Relaxed structures from a DFT study of TiCl4 adsorbed on bare W(110)

They can include metastable forms and reference structures, such as a clean host or a free molecule. Learned potentials proposed many of the starting structures, and made any amorphous part.

A slab (Cl4TiW64), relaxed in r2SCAN+rVV10 with the first 32 atoms held:
69
Lattice="10.9511 0 0 -3.6504 10.3248 0 0 0 28" pbc="T T F"
W 0.913 1.291 5
W 3.65 1.291 5
W 6.388 1.291 5
W 9.126 1.291 5
W 0 3.872 5
W 2.738 3.872 5
W 5.476 3.872 5
W 8.213 3.872 5
W -0.913 6.453 5
W 1.825 6.453 5
W 4.563 6.453 5
W 7.301 6.453 5
W -1.825 9.034 5
W 0.913 9.034 5
W 3.65 9.034 5
W 6.388 9.034 5
W 0 0 7.235
W 2.738 0 7.235
W 5.476 0 7.235
W 8.213 0 7.235
W -0.913 2.581 7.235
W 1.825 2.581 7.235
W 4.563 2.581 7.235
W 7.301 2.581 7.235
W -1.825 5.162 7.235
W 0.913 5.162 7.235
W 3.65 5.162 7.235
W 6.388 5.162 7.235
W -2.738 7.744 7.235
W 0 7.744 7.235
W 2.738 7.744 7.235
W 5.476 7.744 7.235
W 0.901 1.304 9.484
W 3.644 1.292 9.475
W 6.391 1.288 9.475
W 9.125 1.296 9.464
W 0.008 3.883 9.461
W 2.749 3.868 9.471
W 5.491 3.865 9.478
W 8.228 3.863 9.488
W 1.812 6.447 9.477
W -0.922 6.462 9.471
W 4.564 6.451 9.485
W 7.301 6.451 9.478
W -1.841 9.043 9.479
W 0.908 9.034 9.478
W 3.636 9.009 9.46
W 6.382 9.033 9.484
W 2.726 -0.001 11.633
W 5.411 0.03 11.62
W 1.863 2.588 11.629
W 4.561 2.586 11.634
W -1.838 5.206 11.631
W 0.934 5.194 11.585
W 3.668 5.153 11.629
W 6.383 5.154 11.63
W -2.736 7.75 11.635
W 0.006 7.769 11.64
W 4.523 10.309 11.615
W 10.937 0.015 11.746
W -0.887 2.621 11.694
W 5.521 7.694 11.654
W 2.717 7.759 11.657
W 7.307 2.536 11.772
Cl 4.233 8.65 13.588
Ti 9.088 1.253 13.793
Cl -0.525 3.194 14.119
Cl 7.124 2.464 14.312
Cl 7.247 10.142 14.278

A slab (Cl4TiW64), relaxed in r2SCAN+rVV10 with the first 32 atoms held:
69
Lattice="10.9511 0 0 -3.6504 10.3248 0 0 0 28" pbc="T T F"
W 0.913 1.291 5
W 3.65 1.291 5
W 6.388 1.291 5
W 9.126 1.291 5
W 0 3.872 5
W 2.738 3.872 5
W 5.476 3.872 5
W 8.213 3.872 5
W -0.913 6.453 5
W 1.825 6.453 5
W 4.563 6.453 5
W 7.301 6.453 5
W -1.825 9.034 5
W 0.913 9.034 5
W 3.65 9.034 5
W 6.388 9.034 5
W 0 0 7.235
W 2.738 0 7.235
W 5.476 0 7.235
W 8.213 0 7.235
W -0.913 2.581 7.235
W 1.825 2.581 7.235
W 4.563 2.581 7.235
W 7.301 2.581 7.235
W -1.825 5.162 7.235
W 0.913 5.162 7.235
W 3.65 5.162 7.235
W 6.388 5.162 7.235
W -2.738 7.744 7.235
W 0 7.744 7.235
W 2.738 7.744 7.235
W 5.476 7.744 7.235
W 0.917 1.28 9.489
W 3.657 1.286 9.462
W 6.383 1.294 9.48
W 9.129 1.289 9.473
W 0.013 3.862 9.476
W 2.748 3.871 9.489
W 5.488 3.894 9.466
W 8.217 3.872 9.476
W -0.912 6.449 9.476
W 7.312 6.445 9.46
W 1.827 6.45 9.473
W 4.565 6.454 9.483
W -1.842 9.015 9.466
W 0.907 9.038 9.48
W 3.638 9.042 9.472
W 6.387 9.032 9.483
W 7.367 2.545 11.629
W -0.897 2.584 11.633
W 4.598 2.582 11.648
W 0.914 5.147 11.633
W 6.416 5.15 11.646
W 9.123 5.164 11.639
W -2.717 7.721 11.646
W 0.055 7.693 11.629
W 2.748 7.746 11.628
W 5.46 7.754 11.617
W -0.902 10.292 11.65
W 4.564 10.314 11.628
W 10.893 0.027 11.659
W 1.836 2.573 11.745
W 3.605 5.208 11.659
W 5.46 0.011 11.786
Cl 4.926 4.32 13.572
Cl -2.433 9.401 13.571
Ti 3.696 1.263 13.738
Cl 1.844 2.565 14.318
Cl 1.877 10.289 14.372

A slab (Cl4TiW64), relaxed in rev-vdW-DF2 with the first 32 atoms held:
69
Lattice="10.9873 0 0 -3.6624 10.3589 0 0 0 28.0924" pbc="T T F"
W 0.916 1.295 5.016
W 3.662 1.295 5.016
W 6.409 1.295 5.016
W 9.156 1.295 5.016
W 0 3.885 5.016
W 2.747 3.885 5.016
W 5.494 3.885 5.016
W 8.24 3.885 5.016
W -0.916 6.474 5.016
W 1.831 6.474 5.016
W 4.578 6.474 5.016
W 7.325 6.474 5.016
W -1.831 9.064 5.016
W 0.916 9.064 5.016
W 3.662 9.064 5.016
W 6.409 9.064 5.016
W 0 0 7.259
W 2.747 0 7.259
W 5.494 0 7.259
W 8.24 0 7.259
W -0.916 2.59 7.259
W 1.831 2.59 7.259
W 4.578 2.59 7.259
W 7.325 2.59 7.259
W -1.831 5.179 7.259
W 0.916 5.179 7.259
W 3.662 5.179 7.259
W 6.409 5.179 7.259
W -2.747 7.77 7.259
W 0 7.77 7.259
W 2.747 7.77 7.259
W 5.494 7.77 7.259
W 0.904 1.278 9.489
W 3.649 1.302 9.51
W 6.39 1.308 9.508
W 9.143 1.301 9.501
W 0.012 3.874 9.51
W 2.747 3.885 9.493
W 5.482 3.895 9.51
W 8.241 3.885 9.507
W -0.896 6.461 9.508
W 1.845 6.467 9.51
W 4.59 6.491 9.489
W 7.338 6.468 9.501
W -1.821 9.054 9.501
W 0.916 9.064 9.507
W 3.652 9.074 9.501
W 6.409 9.064 9.513
W 5.512 7.795 11.63
W 7.307 10.333 11.63
W 5.492 0.006 11.665
W 8.223 0.013 11.67
W 1.798 2.543 11.712
W 7.318 2.59 11.665
W 10.02 2.584 11.657
W -1.824 5.18 11.665
W 3.696 5.226 11.712
W 6.461 5.185 11.657
W -2.729 7.756 11.67
W 0.002 7.763 11.665
W 2.735 7.82 11.656
W -0.904 10.308 11.656
W 4.544 2.613 11.789
W 0.949 5.156 11.788
Ti 2.746 3.885 13.869
Cl 1.354 1.948 14.137
Cl 4.136 5.824 14.137
Cl 4.683 2.502 14.281
Cl 0.809 5.269 14.281

A slab (Cl4TiW64), relaxed in vdW-DF2 with the first 32 atoms held:
69
Lattice="11.2424 0 0 -3.7475 10.5994 0 0 0 28.7448" pbc="T T F"
W 0.937 1.325 5.133
W 3.747 1.325 5.133
W 6.558 1.325 5.133
W 9.369 1.325 5.133
W 0 3.975 5.133
W 2.811 3.975 5.133
W 5.622 3.975 5.133
W 8.431 3.975 5.133
W -0.937 6.625 5.133
W 1.873 6.625 5.133
W 4.684 6.625 5.133
W 7.495 6.625 5.133
W -1.874 9.274 5.133
W 0.937 9.274 5.133
W 3.747 9.274 5.133
W 6.558 9.274 5.133
W 0 0 7.428
W 2.811 0 7.428
W 5.622 0 7.428
W 8.431 0 7.428
W -0.937 2.65 7.428
W 1.873 2.65 7.428
W 4.684 2.65 7.428
W 7.495 2.65 7.428
W -1.874 5.299 7.428
W 0.937 5.299 7.428
W 3.747 5.299 7.428
W 6.558 5.299 7.428
W -2.811 7.95 7.428
W 0 7.95 7.428
W 2.811 7.95 7.428
W 5.622 7.95 7.428
W 0.926 1.309 9.713
W 3.732 1.336 9.737
W 6.537 1.34 9.733
W 9.355 1.331 9.723
W 0.015 3.964 9.737
W 2.811 3.975 9.733
W 5.606 3.986 9.737
W 8.432 3.975 9.728
W -0.915 6.61 9.733
W 1.889 6.614 9.737
W 4.696 6.64 9.713
W 7.508 6.619 9.723
W -1.864 9.264 9.723
W 0.937 9.274 9.727
W 3.737 9.285 9.723
W 6.558 9.275 9.738
W 5.618 0.005 11.936
W 8.415 0.012 11.944
W 10.252 2.64 11.924
W 7.489 2.651 11.936
W -1.868 5.299 11.936
W 6.612 5.309 11.924
W -2.793 7.938 11.944
W 0.003 7.944 11.936
W 2.802 8.004 11.923
W 5.641 7.977 11.904
W -0.928 10.545 11.923
W 7.475 10.572 11.904
W 1.835 2.596 12.006
W 3.786 5.354 12.006
W 4.653 2.671 12.071
W 0.969 5.279 12.071
Ti 2.813 3.973 14.228
Cl 1.417 2.007 14.571
Cl 4.204 5.942 14.571
Cl 4.801 2.567 14.655
Cl 0.824 5.379 14.655

A slab (Cl4TiW64), relaxed in rev-vdW-DF2 with the first 32 atoms held:
69
Lattice="10.9873 0 0 -3.6624 10.3589 0 0 0 28.0924" pbc="T T F"
W 0.916 1.295 5.016
W 3.662 1.295 5.016
W 6.409 1.295 5.016
W 9.156 1.295 5.016
W 0 3.885 5.016
W 2.747 3.885 5.016
W 5.494 3.885 5.016
W 8.24 3.885 5.016
W -0.916 6.474 5.016
W 1.831 6.474 5.016
W 4.578 6.474 5.016
W 7.325 6.474 5.016
W -1.831 9.064 5.016
W 0.916 9.064 5.016
W 3.662 9.064 5.016
W 6.409 9.064 5.016
W 0 0 7.259
W 2.747 0 7.259
W 5.494 0 7.259
W 8.24 0 7.259
W -0.916 2.59 7.259
W 1.831 2.59 7.259
W 4.578 2.59 7.259
W 7.325 2.59 7.259
W -1.831 5.179 7.259
W 0.916 5.179 7.259
W 3.662 5.179 7.259
W 6.409 5.179 7.259
W -2.747 7.77 7.259
W 0 7.77 7.259
W 2.747 7.77 7.259
W 5.494 7.77 7.259
W 0.92 1.286 9.516
W 3.669 1.29 9.493
W 6.403 1.298 9.507
W 9.159 1.294 9.502
W 0.014 3.875 9.506
W 2.757 3.884 9.516
W 5.506 3.907 9.493
W 8.244 3.885 9.504
W -0.915 6.471 9.504
W 1.833 6.472 9.502
W 4.58 6.475 9.511
W 7.337 6.465 9.487
W -1.849 9.045 9.493
W 0.911 9.069 9.507
W 3.65 9.073 9.5
W 6.409 9.062 9.511
W 5.479 7.779 11.648
W 10.923 0.033 11.691
W -0.9 2.593 11.668
W 4.615 2.592 11.683
W 7.391 2.555 11.66
W 0.918 5.163 11.668
W 3.61 5.229 11.69
W 6.437 5.163 11.678
W 9.153 5.181 11.672
W -2.722 7.748 11.678
W 0.055 7.719 11.66
W 2.756 7.771 11.661
W -0.905 10.323 11.683
W 4.579 10.349 11.661
W 5.48 0.01 11.81
W 1.845 2.58 11.774
Cl 4.937 4.376 13.62
Cl -2.48 9.426 13.62
Ti 3.718 1.256 13.767
Cl 1.863 2.567 14.346
Cl 1.9 10.31 14.386

A slab (Cl4TiW64), relaxed in vdW-DF2 with the first 32 atoms held:
69
Lattice="11.2424 0 0 -3.7475 10.5994 0 0 0 28.7448" pbc="T T F"
W 0.937 1.325 5.133
W 3.747 1.325 5.133
W 6.558 1.325 5.133
W 9.369 1.325 5.133
W 0 3.975 5.133
W 2.811 3.975 5.133
W 5.622 3.975 5.133
W 8.431 3.975 5.133
W -0.937 6.625 5.133
W 1.873 6.625 5.133
W 4.684 6.625 5.133
W 7.495 6.625 5.133
W -1.874 9.274 5.133
W 0.937 9.274 5.133
W 3.747 9.274 5.133
W 6.558 9.274 5.133
W 0 0 7.428
W 2.811 0 7.428
W 5.622 0 7.428
W 8.431 0 7.428
W -0.937 2.65 7.428
W 1.873 2.65 7.428
W 4.684 2.65 7.428
W 7.495 2.65 7.428
W -1.874 5.299 7.428
W 0.937 5.299 7.428
W 3.747 5.299 7.428
W 6.558 5.299 7.428
W -2.811 7.95 7.428
W 0 7.95 7.428
W 2.811 7.95 7.428
W 5.622 7.95 7.428
W 0.936 1.333 9.724
W 3.748 1.325 9.722
W 6.556 1.327 9.719
W 9.372 1.328 9.725
W 0.01 3.968 9.737
W 2.802 3.973 9.724
W 5.63 3.998 9.711
W 8.433 3.976 9.72
W -0.938 6.623 9.719
W 1.872 6.62 9.725
W 4.677 6.626 9.75
W -1.893 9.258 9.712
W 0.934 9.276 9.719
W 3.739 9.28 9.734
W 7.486 6.631 9.765
W 6.554 9.281 9.75
W 8.38 0.021 11.926
W 7.495 2.648 11.94
W 10.296 2.644 11.932
W 4.689 2.66 11.923
W 0.94 5.31 11.932
W 0.002 7.949 11.94
W 2.774 7.99 11.925
W -0.944 10.593 11.923
W 11.207 0.042 11.96
W 6.62 5.232 11.957
W 3.697 5.32 11.959
W 9.359 5.306 11.953
W -2.725 7.915 11.958
W 5.55 8 12.025
W 5.602 0.013 12.082
W 1.884 2.643 12.055
Cl 5.274 6.038 13.997
Cl 7.309 8.916 13.997
Ti 3.746 1.327 14.062
Cl 5.583 0.023 14.798
Cl 1.901 2.629 14.782
